Relaxed crystal structures

KLaP2Se6 (P21), relaxed in r2SCAN+rVV10:
{"group": "P2_1", "cell": {"a": 10.191, "b": 7.773, "c": 6.86, "beta": 90.94}, "sites": [["La", "2a", 0.004, 0.37, 0.7105], ["K", "2a", 0.5035, 0.5817, 0.8098], ["P", "2a", 0.8191, 0.3727, 0.1894], ["P", "2a", 0.6963, 0.5896, 0.3038], ["Se", "2a", 0.017, 0.4848, 0.1505], ["Se", "2a", 0.5019, 0.4953, 0.3377], ["Se", "2a", 0.7374, 0.2786, 0.9154], ["Se", "2a", 0.8095, 0.6727, 0.5682], ["Se", "2a", 0.8148, 0.1782, 0.4236], ["Se", "2a", 0.725, 0.7909, 0.0887]]}

BaCaP2Se6 (P21), relaxed in r2SCAN+rVV10:
{"group": "P2_1", "cell": {"a": 9.959, "b": 7.754, "c": 6.947, "beta": 91.7}, "sites": [["Ca", "2a", -0.0003, 0.37, 0.7173], ["Ba", "2a", 0.5009, 0.5839, 0.7916], ["P", "2a", 0.8246, 0.3751, 0.1912], ["P", "2a", 0.6999, 0.5917, 0.3044], ["Se", "2a", 0.0183, 0.4946, 0.1364], ["Se", "2a", 0.4939, 0.4987, 0.3273], ["Se", "2a", 0.7244, 0.2783, 0.9277], ["Se", "2a", 0.8021, 0.6809, 0.5696], ["Se", "2a", 0.8215, 0.1796, 0.419], ["Se", "2a", 0.7185, 0.789, 0.0832]]}

BaMgP2Se6 (P312), relaxed in PBE+D3:
{"group": "P312", "cell": {"a": 6.672, "c": 7.438}, "sites": [["Mg", "1a", 0, 0, 0], ["Ba", "1f", "2/3", "1/3", 0.5], ["P", "2h", "1/3", "2/3", 0.1543], ["Se", "6l", 0.2636, 0.3208, 0.2403]]}

BaSrP2Se6 (P21), relaxed in r2SCAN+rVV10:
{"group": "P2_1", "cell": {"a": 10.059, "b": 7.868, "c": 7.01, "beta": 91.27}, "sites": [["Sr", "2a", 0.0001, 0.37, 0.7125], ["Ba", "2a", 0.4994, 0.5734, 0.7906], ["P", "2a", 0.8191, 0.3669, 0.1945], ["P", "2a", 0.6949, 0.5833, 0.3006], ["Se", "2a", 0.0157, 0.4757, 0.1538], ["Se", "2a", 0.4921, 0.4887, 0.3258], ["Se", "2a", 0.7232, 0.272, 0.9315], ["Se", "2a", 0.7911, 0.6745, 0.5654], ["Se", "2a", 0.8077, 0.175, 0.4198], ["Se", "2a", 0.7141, 0.7752, 0.0781]]}

BaSrP2Se6 (Pc), relaxed in r2SCAN+rVV10:
{"group": "Pn", "cell": {"a": 10.046, "b": 7.883, "c": 7.01, "beta": 91.21}, "sites": [["Sr", "2a", 0.25, 0.1418, 0.971], ["Ba", "2a", 0.7498, 0.3455, 0.0503], ["P", "2a", 0.0624, 0.1432, 0.4522], ["P", "2a", 0.9379, 0.3592, 0.5594], ["Se", "2a", 0.2617, 0.2434, 0.4093], ["Se", "2a", 0.7375, 0.2554, 0.5837], ["Se", "2a", 0.9671, 0.0393, 0.1933], ["Se", "2a", 0.036, 0.4426, 0.8265], ["Se", "2a", 0.0455, 0.9601, 0.6846], ["Se", "2a", 0.9505, 0.5597, 0.3445]]}

SrCaP2Se6 (R3), relaxed in r2SCAN+rVV10:
{"group": "R3", "cell": {"a": 6.885, "c": 20.172}, "sites": [["Ca", "3a", 0, 0, 0.1667], ["Sr", "3a", 0, 0, 0.7732], ["P", "3a", 0, 0, 0.4186], ["P", "3a", 0, 0, 0.5291], ["Se", "9b", 0.3939, 0.3957, 0.2267], ["Se", "9b", 0.241, 0.9151, 0.0542]]}
